Relaxed structures: C2 BaTi2O5(10-1) on P4mm BaTiO3(110)

1 cell of BaTi2O5(10-1) on 3 of BaTiO3(110), with [010] along [001]; the film is strained by +3.1% and −2.9% in the plane and −0.4% along its normal. The learned potential PET-MAD placed the film on the substrate, for up to three pairs of terminations. DFT then relaxed up to 6 Å on each side of the interface, with the rest of the substrate held and the rest of the film rigid, and the same atoms of each slab alone.

The strained slab of C2 BaTi2O5(10-1) alone (15 Ba, 75 O and 30 Ti atoms), relaxed in r2SCAN+rVV10:
120
Lattice="4.0379 0 0 0 16.8694 0 0 0 35.84" pbc="T T F"
O 3.99 0.744 6.742
O 3.983 9.492 6.733
Ti 1.97 1.114 6.921
O 3.984 12.426 7.221
Ba 3.942 7.131 7.412
O 1.967 2.576 7.69
Ti 3.996 10.776 7.877
O 1.972 16.69 8.237
Ba 1.957 13.471 8.444
O 1.966 10.833 8.453
O 1.978 5.409 8.634
O 1.957 8.066 8.7
Ti 3.988 16.736 8.668
Ba 3.949 3.733 9.596
O 4.014 15.243 9.628
Ti 2.031 9.476 9.848
O 3.985 9.883 9.836
O 3.977 1.072 9.855
Ti 1.821 6.577 10.028
O 4.024 6.56 10.06
O 3.988 12.608 10.104
O 1.96 2.881 11.287
O 1.972 8.29 11.291
Ti 3.809 14.117 11.338
O 2.037 14.283 11.274
O 1.971 10.956 11.398
Ti 0.005 11.284 11.383
Ba 1.928 0.252 11.613
O 1.988 5.533 11.623
Ti 1.968 3.995 12.62
O 3.984 12.652 12.599
O 3.995 9.802 12.753
O 3.995 4.005 12.949
Ba 3.96 6.901 12.853
O 4.01 15.338 12.852
O 3.986 1.157 13.103
Ti 1.973 9.813 13.082
O 2.002 8.311 14.206
Ba 1.925 13.584 14.174
Ti 4.018 2.467 14.308
O 1.978 2.871 14.299
O 1.963 5.581 14.444
O 1.954 10.934 14.377
O 2.027 16.457 14.401
Ti 3.817 16.5 14.383
O 3.984 1.257 15.695
O 0.007 7.253 15.741
O 3.998 3.969 15.84
Ti 2.003 4.375 15.833
Ti 1.796 7.211 15.759
O 3.97 12.776 15.762
O 4.02 15.401 15.939
Ba 3.942 10.126 15.968
O 1.965 5.685 17.036
Ti 3.987 13.897 17.057
O 1.976 2.834 17.189
O 1.991 8.371 17.289
Ba 1.941 16.803 17.289
O 1.976 13.907 17.386
Ti 3.992 2.846 17.519
O 1.967 11.059 17.539
O 4.021 1.343 18.642
Ba 3.943 6.616 18.611
Ti 1.999 12.369 18.745
O 3.997 12.773 18.736
O 3.973 3.967 18.813
O 0.009 9.49 18.837
Ti 1.798 9.533 18.819
O 3.982 15.483 18.881
O 1.965 11.159 20.131
Ti 3.814 0.243 20.196
O 2.026 0.286 20.178
O 1.951 5.808 20.199
O 1.979 13.87 20.276
Ti 4.022 14.277 20.27
Ba 1.924 3.158 20.405
O 2.001 8.434 20.376
Ti 1.968 6.929 21.494
O 3.984 15.587 21.472
O 3.995 12.736 21.626
O 4.01 1.403 21.725
Ba 3.96 9.836 21.726
O 3.995 6.94 21.822
O 3.986 4.092 21.976
Ti 1.973 12.748 21.956
Ba 1.925 16.518 23.048
O 2.002 11.245 23.079
Ti 4.018 5.402 23.182
O 1.978 5.806 23.173
O 1.954 13.869 23.25
O 2.027 2.523 23.274
Ti 3.817 2.566 23.256
O 1.963 8.515 23.317
O 3.986 4.16 24.519
Ti 1.806 10.086 24.575
O 0.018 10.172 24.596
O 4.02 1.414 24.738
Ti 2.044 7.205 24.74
O 3.962 15.667 24.696
O 3.985 6.87 24.785
Ba 3.929 13.071 24.783
O 1.964 8.601 25.887
Ba 1.932 2.918 26.009
Ti 4.001 16.824 25.993
O 1.972 5.812 26.111
O 2.022 11.207 26.208
O 1.954 16.798 26.304
O 1.902 13.884 26.384
Ti 4.01 5.852 26.627
Ba 3.958 9.504 27.23
O 3.988 1.56 27.48
O 4.005 4.219 27.524
Ti 2.064 15.266 27.575
O 3.948 15.589 27.553
Ti 1.785 12.531 27.672
O 4 7.047 27.798
O 0.065 12.083 27.942
Ti 3.895 2.798 28.682
O 1.988 13.965 28.84
O 2.123 2.801 29.104
